Relaxed point defects in YOF (P4/nmm)

Each is one defect in a periodic cell, named by the atoms that it adds and removes. Nearby atoms may have rearranged, and its site needn't be the most stable one. Unless it was free, the lattice is the bulk crystal's, which may come from another functional.

One interstitial P atom (F20O20PY20, charge +4, atomic moments summing to 0.7 μB), loosely relaxed in r2SCAN:
61
Lattice="3.8333 7.6667 -5.4504 3.8333 7.6667 5.4504 7.6667 -3.8333 -5.4504" pbc="T T T"
F 10.422 4.827 -8.245
F 8.604 2.84 -8.119
F 12.441 7.153 -8.032
Y 10.414 2.833 -6.775
Y 10.42 6.766 -6.816
Y 6.692 6.609 -6.512
O 10.928 4.762 -5.551
O 8.717 6.555 -5.551
O 8.706 2.974 -5.459
O 8.781 -0.87 -5.394
O 6.626 4.727 -5.388
O 4.71 6.717 -5.447
O 10.67 8.439 -5.442
O 6.806 1.066 -5.279
O 12.389 10.634 -5.301
Y 8.68 8.463 -4.355
Y 4.9 8.624 -4.363
Y 8.798 1.067 -4.279
Y 4.725 4.789 -4.26
Y 8.565 4.792 -4.286
Y 4.887 1.062 -4.189
Y 12.402 8.744 -4.167
F 6.856 7.048 -3.711
F 4.685 -0.884 -2.752
F 10.416 4.441 -2.78
F 8.577 10.533 -2.761
F 4.838 3.051 -2.677
F 6.946 4.602 -2.705
F 2.675 4.697 -2.668
F 9.02 6.581 -2.704
F 12.169 6.764 -2.745
F 10.478 8.751 -2.666
F 10.603 12.373 -2.707
F 6.47 1.014 -2.614
F 8.596 2.633 -2.596
F 4.699 6.319 -2.493
O 6.129 8.763 -1.991
Y 6.941 6.536 -1.51
Y 6.85 10.888 -1.353
Y 6.744 2.842 -1.123
Y 3.032 2.954 -1.107
Y 10.538 10.542 -1.114
Y 10.411 2.93 -1.02
Y 10.593 6.896 -1.006
P 4.943 8.688 -0.895
O 2.931 0.973 -0.182
O 6.67 4.89 -0.078
O 10.539 4.934 -0.013
O 3.128 4.983 0.014
O 8.53 6.959 -0.034
O 5.423 7.448 -0.034
O 5.235 9.993 -0.023
O 8.499 10.47 -0.023
O 4.895 2.796 0.087
O 6.58 12.479 0.075
Y 8.58 4.962 1.13
Y 4.948 4.69 1.208
Y 4.673 8.631 1.78
F 6.732 8.956 2.492
F 3.104 5.002 2.736
F 5.076 6.687 2.669

One interstitial P atom (F20O20PY20, charge +5), loosely relaxed in r2SCAN:
61
Lattice="3.8333 7.6667 -5.4504 3.8333 7.6667 5.4504 7.6667 -3.8333 -5.4504" pbc="T T T"
F 12.008 6.705 -8.506
F 10.444 4.554 -8.377
F 9.687 0.978 -7.399
Y 10.458 2.966 -6.818
Y 6.797 6.617 -6.817
Y 10.471 6.852 -6.746
O 6.832 4.706 -5.752
O 10.423 4.873 -5.747
O 6.784 0.737 -5.589
O 12.301 6.871 -5.571
O 10.47 8.848 -5.591
O 8.716 2.761 -5.496
O 8.541 6.816 -5.496
O 4.981 6.861 -5.537
Y 5.032 4.773 -4.528
Y 8.627 4.789 -4.497
Y 4.888 0.832 -4.323
Y 8.412 1.018 -4.267
Y 8.847 8.558 -4.267
Y 12.368 8.756 -4.322
Y 4.619 8.507 -4.131
O 6.761 9.272 -4.022
F 9.088 10.542 -3.069
F 4.984 -1.072 -2.914
F 6.889 4.831 -2.912
F 10.36 4.752 -2.907
F 4.689 6.463 -2.867
F 12.264 10.662 -2.917
F 10.642 12.702 -2.933
F 6.648 1.088 -2.839
F 8.756 2.733 -2.806
F 5.061 3.138 -2.849
F 12.199 6.429 -2.832
F 8.502 6.848 -2.804
F 10.612 8.487 -2.84
Y 2.878 2.879 -2.527
F 3.721 0.947 -1.932
F 5.877 8.576 -1.631
F 7.554 12.508 -1.59
Y 6.904 2.894 -1.387
Y 10.354 6.688 -1.381
Y 10.707 3.112 -1.317
Y 6.551 6.473 -1.321
Y 10.617 10.393 -1.298
Y 6.707 10.539 -0.788
O 4.152 3.008 -0.251
O 1.589 2.784 -0.235
O 8.86 2.852 -0.173
O 8.396 6.731 -0.173
O 6.625 4.612 -0.104
O 10.633 4.971 -0.097
O 4.611 6.56 -0.09
O 8.782 10.374 -0.131
P 2.876 2.881 0.575
Y 4.549 8.641 0.935
Y 8.627 4.793 1.018
O 6.647 9.132 1.076
O 6.771 11.943 1.081
Y 4.973 4.908 1.31
O 2.834 4.132 1.469
F 4.891 6.946 2.585

One interstitial P atom (F20O20PY20, charge -2, atomic moments summing to 0.7 μB), loosely relaxed in r2SCAN:
61
Lattice="3.8333 7.6667 -5.4504 3.8333 7.6667 5.4504 7.6667 -3.8333 -5.4504" pbc="T T T"
F 10.552 5.49 -8.533
F 9.098 3.028 -8.417
F 12.405 7.564 -7.802
Y 10.503 2.791 -6.676
Y 6.744 6.554 -6.574
Y 10.538 6.826 -6.575
O 4.706 6.601 -5.757
O 10.527 4.791 -5.722
O 8.613 2.863 -5.527
O 8.543 -0.931 -5.444
O 6.691 4.747 -5.266
O 8.644 6.699 -5.329
O 12.413 6.733 -5.33
O 10.495 8.698 -5.282
O 6.621 1.041 -5.196
Y 4.58 8.505 -4.638
Y 8.727 4.715 -4.368
Y 8.502 8.684 -4.354
Y 8.589 0.998 -4.306
Y 4.708 4.82 -4.291
Y 4.664 1.041 -4.198
Y 12.427 8.693 -4.243
F 10.62 3.742 -3.284
F 4.016 6.709 -3.173
F 11.596 6.179 -2.854
F 8.291 2.868 -2.787
F 8.998 10.84 -2.825
F 4.724 2.905 -2.734
F 2.742 4.506 -2.742
P 6.337 8.636 -2.749
F 4.54 -0.649 -2.603
F 6.378 1.038 -2.52
F 6.183 4.916 -2.496
F 8.689 5.807 -2.391
F 11.082 12.342 -2.443
F 9.333 8.387 -2.303
F 11.707 8.714 -2.114
Y 10.362 2.797 -1.251
Y 2.798 2.878 -1.153
Y 6.605 2.892 -1.126
Y 6.816 6.598 -1.052
Y 10.429 6.88 -1.092
Y 10.463 10.485 -1.083
Y 6.61 10.654 -1.058
O 10.401 4.764 -0.311
O 2.795 0.895 -0.196
O 4.775 6.633 -0.2
O 4.675 2.899 -0.051
O 8.538 2.865 -0.068
O 2.814 4.792 0.016
O 6.681 8.617 -0.043
O 8.536 10.601 -0.005
O 6.611 12.525 0.06
O 6.705 4.735 0.165
O 8.606 6.755 0.189
Y 4.747 8.542 1.027
Y 4.729 4.825 1.108
Y 8.66 4.783 1.14
F 5.429 6.61 2.426
F 6.454 9.092 2.542
F 3.101 4.872 2.755

One interstitial P atom (F20O20PY20, charge -3), loosely relaxed in r2SCAN:
61
Lattice="3.8333 7.6667 -5.4504 3.8333 7.6667 5.4504 7.6667 -3.8333 -5.4504" pbc="T T T"
F 8.548 2.397 -7.973
F 9.924 4.721 -7.833
Y 10.471 2.88 -6.582
Y 6.782 6.701 -6.579
Y 6.779 2.954 -6.521
Y 10.472 6.625 -6.518
O 8.625 -1.004 -5.641
O 6.718 0.94 -5.586
O 4.81 6.713 -5.588
O 10.536 8.642 -5.587
O 12.37 6.625 -5.387
O 8.602 2.873 -5.309
O 10.534 4.744 -5.289
O 6.717 4.836 -5.289
O 8.649 6.708 -5.306
O 12.414 10.549 -5.288
Y 8.689 0.811 -4.35
Y 4.944 8.687 -4.352
Y 8.565 8.776 -4.353
Y 4.939 0.993 -4.268
Y 4.759 4.934 -4.267
Y 12.313 8.59 -4.266
Y 8.625 4.789 -4.226
F 7.515 -1.021 -3.165
F 10.49 2.083 -3.174
F 6.784 7.511 -3.169
P 6.712 10.541 -3.19
F 9.745 10.612 -3.176
F 6.946 1.491 -2.925
F 4.272 6.952 -2.922
F 10.295 8.101 -2.918
F 4.712 2.77 -2.8
F 2.987 4.727 -2.789
F 12.53 6.827 -2.787
F 4.869 -0.481 -2.523
F 11.033 4.714 -2.516
F 6.231 4.866 -2.521
F 8.561 3.495 -2.381
F 8.698 6.074 -2.377
F 11.182 12.524 -2.371
Y 2.874 2.875 -1.293
Y 6.721 2.948 -1.13
Y 10.461 2.947 -1.068
Y 6.793 6.635 -1.07
Y 10.536 6.635 -1.13
Y 6.707 10.54 -0.716
O 2.923 0.958 -0.193
O 4.794 2.921 -0.199
O 2.828 4.791 -0.194
O 4.776 6.699 -0.14
O 6.708 4.814 0.144
O 10.546 4.769 0.147
O 6.791 8.534 0.061
O 8.713 10.621 0.055
O 6.627 12.545 0.062
O 8.673 6.701 0.161
Y 4.642 4.73 1.096
Y 8.626 4.792 1.223
Y 4.826 8.474 1.183
F 5.338 6.461 2.52
F 6.594 8.7 2.659

One interstitial S atom (F20O20SY20), loosely relaxed in r2SCAN:
61
Lattice="3.8333 7.6667 -5.4504 3.8333 7.6667 5.4504 7.6667 -3.8333 -5.4504" pbc="T T T"
F 10.248 4.648 -8.161
Y 6.837 2.942 -6.599
Y 10.603 2.933 -6.589
Y 10.4 6.681 -6.624
Y 6.698 6.61 -6.495
O 8.499 -1.136 -5.794
O 6.717 0.904 -5.75
O 12.441 6.626 -5.732
O 10.602 8.615 -5.665
O 8.701 2.848 -5.439
O 10.5 4.853 -5.423
O 6.736 4.756 -5.31
O 4.814 6.763 -5.334
O 8.539 6.789 -5.282
O 6.668 8.854 -4.73
Y 8.593 0.797 -4.576
Y 12.493 8.554 -4.482
Y 4.96 0.981 -4.361
Y 4.761 4.705 -4.352
Y 8.658 4.754 -4.276
Y 4.427 8.652 -4.264
Y 8.891 8.695 -4.257
S 6.567 10.245 -3.751
F 7.505 -0.787 -3.218
F 6.792 1.695 -3.158
F 10.637 7.804 -3.111
F 9.52 10.652 -3.087
F 4.322 2.799 -2.974
F 3.181 5.541 -3.009
F 12.235 10.204 -2.812
F 10.902 4.73 -2.68
F 8.717 3.273 -2.609
F 6.111 4.852 -2.514
F 4.752 -0.226 -2.426
F 8.467 5.982 -2.417
F 11.285 12.643 -2.374
F 5.078 7.63 -2.331
F 7.971 8.421 -2.119
Y 6.764 2.924 -1.256
Y 2.843 2.746 -1.237
Y 10.575 2.791 -1.221
Y 10.333 6.571 -1.203
Y 6.802 10.363 -1.088
Y 6.727 6.69 -0.968
O 4.813 2.747 -0.252
O 2.851 4.738 -0.348
O 8.632 2.787 -0.078
O 10.389 4.669 -0.055
O 8.722 10.532 -0.138
O 6.746 12.359 -0.134
O 6.653 4.73 0.106
O 8.618 6.633 0.237
O 4.734 6.694 0.186
O 6.744 8.614 0.24
Y 4.649 4.645 1.019
Y 8.557 4.592 1.148
Y 4.78 8.72 1.138
F 5.431 10.709 2.349
F 2.515 4.877 2.606
F 4.89 5.881 2.991
F 6.074 8.393 3.18

One interstitial S atom (F20O20SY20, charge +2), loosely relaxed in r2SCAN:
61
Lattice="3.8333 7.6667 -5.4504 3.8333 7.6667 5.4504 7.6667 -3.8333 -5.4504" pbc="T T T"
F 12.038 6.831 -8.442
F 10.455 4.715 -8.146
Y 10.375 6.689 -6.689
Y 6.814 2.881 -6.607
Y 10.635 2.892 -6.585
Y 6.692 6.684 -6.612
O 12.564 6.541 -5.759
O 8.681 -0.933 -5.611
O 8.689 2.881 -5.486
O 8.597 6.683 -5.465
O 10.658 8.5 -5.459
O 6.746 0.967 -5.441
O 6.718 4.791 -5.447
O 10.565 4.82 -5.378
O 4.798 6.739 -5.424
O 12.482 10.547 -5.418
Y 8.687 0.962 -4.374
Y 8.659 8.574 -4.354
Y 4.843 8.693 -4.395
Y 4.876 0.993 -4.277
Y 8.632 4.764 -4.293
Y 4.859 4.846 -4.218
Y 12.477 8.711 -4.218
F 12.382 6.684 -2.953
F 6.845 8.148 -2.999
F 8.687 10.545 -2.769
F 4.757 -0.964 -2.734
F 6.509 1.032 -2.699
F 8.628 2.799 -2.727
F 4.772 2.962 -2.738
F 6.764 4.727 -2.736
F 10.591 4.666 -2.685
F 2.8 4.798 -2.693
F 8.777 6.522 -2.707
F 4.782 6.562 -2.663
F 10.523 8.638 -2.724
F 12.422 10.512 -2.748
F 10.554 12.445 -2.734
S 5.409 9.185 -1.294
Y 6.767 2.795 -1.164
Y 2.957 2.904 -1.219
Y 6.784 6.509 -1.247
Y 10.539 6.755 -1.172
Y 7.113 10.944 -1.245
Y 10.534 2.946 -1.096
O 6.615 8.686 -0.325
O 2.904 0.979 -0.14
O 4.867 2.815 -0.02
O 6.766 4.727 -0.036
O 2.963 4.782 -0.001
O 10.537 4.861 0.013
O 8.569 6.789 0.01
O 8.715 10.557 0.045
O 4.894 6.69 0.067
O 6.734 12.518 0.094
Y 4.88 4.747 1.111
Y 8.638 4.816 1.172
Y 4.684 8.474 1.337
F 6.72 8.656 2.496
F 2.947 4.876 2.705
F 4.833 6.69 2.771

One interstitial S atom (F20O20SY20, charge +4), loosely relaxed in r2SCAN:
61
Lattice="3.8333 7.6667 -5.4504 3.8333 7.6667 5.4504 7.6667 -3.8333 -5.4504" pbc="T T T"
F 12.845 6.792 -8.316
F 10.5 4.862 -8.194
F 8.65 2.956 -8.104
Y 10.463 2.897 -6.665
Y 10.399 6.655 -6.665
Y 6.652 6.614 -6.572
O 8.735 -0.844 -5.59
O 8.642 2.875 -5.465
O 8.614 6.619 -5.504
O 6.642 4.766 -5.383
O 10.595 4.759 -5.38
O 4.703 6.708 -5.449
O 10.67 8.43 -5.419
O 6.752 1.019 -5.324
O 12.375 10.649 -5.304
Y 4.868 8.71 -4.478
Y 8.606 8.498 -4.357
Y 8.738 0.998 -4.308
Y 8.609 4.738 -4.323
Y 4.89 1.027 -4.193
Y 4.761 4.811 -4.221
Y 12.372 8.833 -4.09
F 6.635 7.474 -3.507
F 12.039 6.797 -2.929
F 8.906 6.615 -2.753
F 8.572 10.564 -2.753
F 4.661 -0.883 -2.711
F 6.64 0.833 -2.67
F 4.899 2.951 -2.671
F 6.955 4.563 -2.73
F 10.452 8.804 -2.663
F 10.56 12.386 -2.686
F 8.615 2.591 -2.601
F 10.381 4.544 -2.649
F 2.633 4.722 -2.627
F 4.746 6.162 -2.371
Y 7.004 6.395 -1.475
O 6.797 8.743 -1.385
Y 6.931 11.003 -1.291
Y 3.038 2.974 -1.177
Y 6.746 2.773 -1.125
Y 10.54 6.871 -1.08
S 5.296 8.649 -1.128
Y 10.522 10.547 -1.09
Y 10.402 2.948 -0.995
O 2.902 0.987 -0.297
O 5.087 9.947 -0.268
O 5.286 7.443 -0.146
O 6.666 4.838 -0.041
O 10.516 4.939 0.019
O 8.538 6.872 0.008
O 8.547 10.537 0.04
O 4.877 2.788 0.068
O 3.11 4.969 0.059
O 6.552 12.496 0.156
Y 4.928 4.664 1.218
Y 8.592 4.939 1.194
Y 4.519 8.656 1.635
F 6.638 9.074 2.268
F 5.075 6.761 2.564
F 3.155 5.078 2.798

One interstitial S atom (F20O20SY20, charge +1, atomic moments summing to 0.8 μB), loosely relaxed in r2SCAN:
61
Lattice="3.8333 7.6667 -5.4504 3.8333 7.6667 5.4504 7.6667 -3.8333 -5.4504" pbc="T T T"
F 10.262 4.672 -8.111
Y 10.354 6.708 -6.722
Y 6.814 2.895 -6.599
Y 10.646 2.91 -6.564
Y 6.695 6.712 -6.612
O 12.532 6.527 -5.984
O 8.707 -0.938 -5.667
O 6.758 0.962 -5.463
O 8.699 2.888 -5.493
O 8.598 6.7 -5.483
O 10.677 8.507 -5.457
O 6.751 4.814 -5.432
O 10.579 4.845 -5.358
O 4.807 6.735 -5.447
Y 8.688 0.96 -4.386
Y 4.847 8.699 -4.422
Y 4.875 0.964 -4.293
Y 8.66 4.786 -4.281
Y 8.695 8.563 -4.33
Y 4.892 4.864 -4.215
Y 12.481 8.741 -4.215
F 7.877 -0.798 -3.2
F 12.431 6.714 -3.069
F 6.929 8.024 -2.998
F 4.72 -0.936 -2.763
F 8.656 2.819 -2.753
F 12.339 10.501 -2.79
F 4.752 3.054 -2.708
F 10.696 4.662 -2.671
F 6.789 4.794 -2.702
F 8.885 6.518 -2.75
F 4.749 6.598 -2.684
F 10.534 8.626 -2.723
F 8.662 10.496 -2.715
F 10.547 12.44 -2.709
F 6.447 1.13 -2.649
F 2.761 4.852 -2.644
S 5.17 9.122 -1.577
Y 6.77 2.848 -1.154
Y 2.993 2.905 -1.2
Y 6.767 6.639 -1.153
Y 10.566 6.725 -1.193
Y 10.563 2.898 -1.132
Y 7.083 10.759 -1.122
O 2.923 0.993 -0.079
O 4.89 2.817 0.012
O 8.668 2.889 -0.01
O 2.971 4.785 0.032
O 6.749 4.765 -0.003
O 10.565 4.82 0.005
O 8.645 6.736 -0.013
O 6.784 8.713 -0.011
O 4.879 6.668 0.084
O 8.784 10.585 0.091
O 6.74 12.463 0.117
Y 8.645 4.807 1.145
Y 4.871 4.74 1.162
Y 4.802 8.525 1.236
F 4.833 6.641 2.742
F 6.714 8.65 2.675
F 2.871 4.721 2.762

One interstitial S atom (F20O20SY20, charge +3, atomic moments summing to 0.8 μB), loosely relaxed in r2SCAN:
61
Lattice="3.8333 7.6667 -5.4504 3.8333 7.6667 5.4504 7.6667 -3.8333 -5.4504" pbc="T T T"
F 10.57 4.798 -8.176
F 12.67 6.687 -8.185
Y 10.409 2.831 -6.732
Y 6.714 6.651 -6.639
Y 10.55 6.683 -6.617
O 8.729 -0.876 -5.466
O 8.61 2.847 -5.533
O 6.681 4.758 -5.482
O 8.653 6.639 -5.497
O 10.58 8.575 -5.494
O 6.738 0.997 -5.395
O 10.592 4.719 -5.412
O 4.816 6.733 -5.444
O 12.547 6.692 -5.38
Y 8.616 4.719 -4.371
Y 8.635 8.572 -4.392
Y 4.888 8.68 -4.4
Y 8.701 1.002 -4.295
Y 4.808 4.79 -4.296
Y 12.425 8.696 -4.269
Y 4.891 0.985 -4.239
F 6.759 8.065 -3.144
F 6.869 4.651 -2.811
F 8.851 6.598 -2.766
F 8.516 10.563 -2.759
F 10.52 12.429 -2.758
F 4.757 -0.925 -2.742
F 6.735 0.869 -2.741
F 8.651 2.795 -2.738
F 4.875 2.905 -2.713
F 2.708 4.727 -2.709
F 10.468 4.728 -2.651
F 12.276 6.792 -2.673
F 10.482 8.727 -2.736
F 12.451 10.587 -2.749
F 4.771 6.291 -2.585
Y 7.033 6.409 -1.457
Y 6.747 2.817 -1.174
Y 2.972 2.956 -1.186
Y 10.488 10.521 -1.176
Y 6.774 10.885 -1.213
Y 10.533 2.956 -1.095
Y 10.575 6.804 -1.082
S 5.21 8.351 -0.957
O 6.705 8.641 -0.653
O 2.924 0.979 -0.252
O 6.701 4.805 -0.064
O 5.028 7.029 -0.12
O 4.842 2.868 0.018
O 8.616 2.93 0.019
O 3.034 4.927 0.007
O 10.561 4.882 0.026
O 8.592 6.785 -0.005
O 8.55 10.502 0.002
O 6.7 12.566 0.062
Y 4.874 4.715 1.175
Y 8.637 4.84 1.167
Y 4.568 8.806 1.551
F 6.683 8.856 2.362
F 2.981 4.934 2.74
F 4.869 6.807 2.651

One interstitial S atom (F20O20SY20, charge -1, atomic moments summing to 0.7 μB), loosely relaxed in r2SCAN:
61
Lattice="3.8333 7.6667 -5.4504 3.8333 7.6667 5.4504 7.6667 -3.8333 -5.4504" pbc="T T T"
F 10.585 4.552 -8.388
Y 10.562 2.809 -6.693
Y 6.755 6.684 -6.658
Y 10.554 6.732 -6.635
O 8.669 -1.024 -5.739
O 10.575 4.777 -5.629
O 4.764 6.633 -5.64
O 6.749 0.937 -5.5
O 8.692 2.845 -5.496
O 6.738 4.804 -5.455
O 8.66 6.661 -5.546
O 12.522 6.666 -5.524
O 6.737 8.513 -5.35
O 10.618 8.54 -5.377
O 12.475 10.466 -5.418
O 4.98 2.802 -5.018
Y 4.644 8.529 -4.588
Y 8.706 0.896 -4.443
Y 8.7 4.76 -4.397
Y 8.701 8.468 -4.266
Y 12.481 8.552 -4.258
Y 4.912 0.727 -4.213
Y 4.915 4.854 -4.232
F 7.174 -0.491 -3.338
F 10.495 4.197 -2.986
F 9.233 6.499 -3.011
S 5.736 10.243 -2.96
F 12.147 6.57 -2.931
F 4.697 -1.162 -2.779
F 4.951 6.728 -2.828
F 8.235 2.417 -2.704
F 2.671 4.717 -2.674
F 7.069 4.987 -2.727
F 10.517 8.781 -2.705
F 12.461 10.513 -2.724
F 10.616 12.344 -2.721
F 3.042 1.145 -2.629
F 4.898 3.661 -2.283
F 7.616 8.354 -2.304
F 8.594 10.882 -2.34
F 5.693 1.188 -2.206
Y 10.457 2.751 -1.184
Y 10.551 6.759 -1.233
Y 3.05 2.806 -1.07
Y 6.705 6.655 -1.094
Y 10.559 10.544 -1.109
Y 6.683 2.834 -1.03
Y 6.968 10.414 -0.725
O 10.469 4.752 -0.254
O 8.66 6.627 -0.064
O 4.769 6.666 -0.081
O 2.961 4.743 -0.047
O 6.716 4.766 0.046
O 6.795 12.412 0.123
O 6.752 8.485 0.234
O 4.836 2.792 0.279
Y 8.652 4.729 1.123
Y 4.729 8.558 1.101
Y 4.816 4.801 1.222
F 2.999 5.257 2.533
F 5.207 6.778 2.552

One interstitial S atom (F20O20SY20, charge -2), loosely relaxed in r2SCAN:
61
Lattice="3.8333 7.6667 -5.4504 3.8333 7.6667 5.4504 7.6667 -3.8333 -5.4504" pbc="T T T"
F 11.523 6.609 -8.53
F 9.946 4.723 -7.867
Y 10.479 2.886 -6.605
Y 6.775 6.695 -6.604
Y 6.79 2.952 -6.532
Y 10.462 6.63 -6.531
O 8.628 -0.997 -5.654
O 6.717 0.939 -5.582
O 4.811 6.716 -5.581
O 10.536 8.644 -5.583
O 12.403 6.638 -5.459
O 8.621 2.866 -5.319
O 6.715 4.826 -5.311
O 10.538 4.756 -5.311
O 8.632 6.716 -5.317
O 12.425 10.547 -5.311
Y 8.666 0.828 -4.385
Y 4.925 8.665 -4.386
Y 8.587 8.757 -4.387
Y 4.905 0.999 -4.293
Y 4.754 4.904 -4.293
Y 12.345 8.585 -4.294
Y 8.627 4.791 -4.239
S 6.711 10.541 -3.325
F 10.448 1.896 -3.079
F 6.821 7.688 -3.08
F 9.57 10.64 -3.085
F 6.928 1.435 -2.92
F 4.327 6.936 -2.914
F 10.32 8.144 -2.921
F 4.726 2.815 -2.837
F 2.944 4.736 -2.829
F 12.529 6.774 -2.835
F 4.893 -0.513 -2.561
F 10.994 4.692 -2.558
F 6.264 4.89 -2.56
F 12.359 10.093 -2.56
F 8.562 3.468 -2.418
F 8.693 6.101 -2.411
F 11.145 12.523 -2.413
Y 2.876 2.876 -1.325
Y 6.724 2.94 -1.155
Y 10.53 6.643 -1.153
Y 10.466 2.955 -1.081
Y 6.786 6.628 -1.082
Y 6.708 10.543 -0.85
O 2.915 0.961 -0.204
O 4.791 2.915 -0.206
O 2.837 4.788 -0.202
O 4.774 6.7 -0.131
O 6.779 8.57 -0.01
O 8.681 10.612 -0.011
O 6.639 12.514 -0.006
O 6.703 4.797 0.133
O 10.551 4.786 0.134
O 8.66 6.704 0.139
Y 4.662 4.751 1.065
Y 8.626 4.793 1.212
Y 4.833 8.512 1.158
F 5.275 6.486 2.53
F 6.648 8.689 2.616

One interstitial N atom (F20NO20Y20, charge -1), loosely relaxed in r2SCAN:
61
Lattice="3.8333 7.6667 -5.4504 3.8333 7.6667 5.4504 7.6667 -3.8333 -5.4504" pbc="T T T"
F 8.763 2.712 -8.09
F 10.252 4.92 -8.02
F 12.513 6.449 -7.999
Y 10.588 2.883 -6.493
Y 6.683 6.564 -6.516
Y 10.607 6.659 -6.5
O 6.724 0.963 -5.435
O 8.649 2.879 -5.392
O 6.745 4.706 -5.353
O 8.674 6.639 -5.42
O 10.574 8.623 -5.436
O 12.5 10.547 -5.373
O 10.611 4.753 -5.308
O 12.463 6.675 -5.307
O 8.617 -0.869 -5.23
O 4.77 6.548 -5.224
Y 8.609 8.614 -4.35
Y 4.809 0.968 -4.297
Y 4.84 8.595 -4.264
Y 8.618 1.014 -4.199
Y 4.811 4.657 -4.214
Y 8.663 4.783 -4.216
Y 12.449 8.629 -4.232
F 5.292 2.814 -2.823
F 10.402 8.827 -2.766
F 4.41 -0.761 -2.745
F 6.808 0.688 -2.704
F 8.511 2.963 -2.665
F 6.682 5.001 -2.688
F 8.816 6.638 -2.689
F 6.87 8.526 -2.734
F 8.472 10.661 -2.732
F 10.651 12.291 -2.672
F 3.13 4.742 -2.585
F 10.685 4.681 -2.604
F 12.314 7.001 -2.564
F 4.714 6.964 -2.544
O 1.763 0.9 -1.055
Y 2.797 2.932 -1.093
Y 6.755 2.876 -1.088
Y 6.726 6.71 -1.112
Y 6.696 10.523 -1.106
Y 10.581 10.507 -1.119
Y 10.628 2.844 -1.007
Y 10.597 6.663 -1.034
N 2.874 0.914 -0.089
O 4.809 2.888 -0.024
O 6.726 4.776 0.045
O 8.65 6.683 0.042
O 6.722 8.595 -0.029
O 8.634 10.519 -0.044
O 2.893 4.839 0.127
O 10.553 4.772 0.128
O 4.854 6.704 0.121
O 6.689 12.394 0.106
Y 4.817 4.757 1.192
Y 8.625 4.796 1.211
Y 4.876 8.612 1.269
F 6.839 9.443 2.363
F 4.862 6.482 2.822
F 2.685 4.843 2.867

One interstitial N atom (F20NO20Y20, charge +3), loosely relaxed in r2SCAN:
61
Lattice="3.8333 7.6667 -5.4504 3.8333 7.6667 5.4504 7.6667 -3.8333 -5.4504" pbc="T T T"
F 12.392 6.699 -8.235
F 10.502 4.787 -8.145
Y 6.753 6.597 -6.674
Y 10.496 2.933 -6.63
Y 10.509 6.752 -6.625
O 8.684 -1.056 -5.557
O 6.731 4.755 -5.499
O 10.495 4.851 -5.463
O 4.934 6.831 -5.458
O 12.446 6.777 -5.54
O 6.707 0.858 -5.398
O 8.636 2.822 -5.434
O 8.559 6.755 -5.372
O 10.466 8.73 -5.409
O 6.831 8.842 -5.215
Y 12.501 8.682 -4.402
Y 4.774 0.892 -4.263
Y 8.672 0.884 -4.332
Y 8.618 4.722 -4.293
Y 4.854 4.829 -4.317
Y 4.646 8.603 -4.161
Y 8.935 8.338 -3.958
F 12.46 6.695 -2.871
F 8.644 2.817 -2.753
F 6.773 4.807 -2.751
F 2.748 4.899 -2.832
F 12.351 10.578 -2.758
F 4.787 -1.001 -2.692
F 6.641 0.985 -2.695
F 10.57 4.762 -2.697
F 4.721 6.665 -2.727
F 6.727 8.45 -2.653
F 10.464 12.525 -2.746
F 8.719 6.582 -2.635
F 10.71 8.469 -2.647
F 8.76 10.334 -2.63
F 2.939 1 -2.534
F 4.761 3.072 -2.516
Y 2.679 3.102 -1.531
Y 6.83 2.87 -1.293
Y 10.618 2.907 -1.169
Y 10.498 6.61 -1.072
Y 6.644 6.682 -1.119
Y 6.766 10.516 -1.131
Y 10.543 10.457 -1.091
O 8.648 2.888 -0.097
O 2.904 4.783 -0.131
O 6.533 4.638 -0.013
O 8.538 6.635 0.033
O 4.739 6.753 0.005
O 6.797 12.497 -0.048
O 10.512 4.751 0.1
O 6.685 8.624 0.063
O 8.642 10.509 0.117
O 4.4 2.758 0.269
N 3.322 2.283 0.813
Y 4.737 8.684 1.112
Y 8.523 4.728 1.162
Y 4.737 4.966 1.209
F 2.928 4.737 2.675
F 4.806 6.749 2.708

One interstitial N atom (F20NO20Y20, atomic moments summing to 0.8 μB), loosely relaxed in r2SCAN:
61
Lattice="3.8333 7.6667 -5.4504 3.8333 7.6667 5.4504 7.6667 -3.8333 -5.4504" pbc="T T T"
F 8.749 2.775 -8.078
F 10.348 4.924 -8.069
F 12.514 6.477 -7.991
Y 6.759 2.821 -6.547
Y 10.579 2.901 -6.472
Y 6.682 6.468 -6.53
Y 10.602 6.68 -6.484
O 6.733 0.946 -5.412
O 8.652 2.872 -5.359
O 8.644 6.673 -5.414
O 10.577 8.627 -5.392
O 12.5 10.549 -5.376
O 6.748 4.69 -5.334
O 10.6 4.78 -5.309
O 12.47 6.7 -5.296
O 8.628 -0.927 -5.22
O 4.799 6.609 -5.222
Y 4.802 0.978 -4.302
Y 8.669 8.61 -4.283
Y 8.614 0.992 -4.177
Y 4.817 4.683 -4.2
Y 8.665 4.784 -4.191
Y 4.726 8.6 -4.163
Y 12.479 8.645 -4.214
F 6.806 8.442 -2.857
F 5.285 2.844 -2.828
F 8.465 10.58 -2.753
F 4.422 -0.779 -2.741
F 6.794 0.726 -2.67
F 6.722 4.987 -2.686
F 8.834 6.664 -2.69
F 10.425 8.802 -2.73
F 10.617 12.284 -2.667
F 8.562 2.945 -2.643
F 10.704 4.703 -2.603
F 3.081 4.797 -2.596
F 4.706 6.908 -2.534
F 12.324 7.023 -2.538
O 1.904 0.883 -1.207
Y 6.751 2.857 -1.093
Y 2.78 3.019 -1.115
Y 6.708 6.693 -1.109
Y 6.703 10.549 -1.095
Y 10.615 2.841 -1.029
Y 10.578 6.67 -1.039
N 2.811 0.901 -0.189
O 6.723 8.596 -0.073
O 4.76 2.827 -0.046
O 8.638 6.673 0.043
O 8.64 10.529 -0.046
O 6.701 4.748 0.054
O 2.88 4.835 0.128
O 10.564 4.767 0.118
O 4.845 6.698 0.149
O 6.717 12.422 0.108
Y 4.8 4.739 1.199
Y 8.608 4.79 1.211
Y 4.88 8.629 1.258
F 6.842 9.544 2.306
F 4.835 6.448 2.843
F 2.715 4.811 2.86
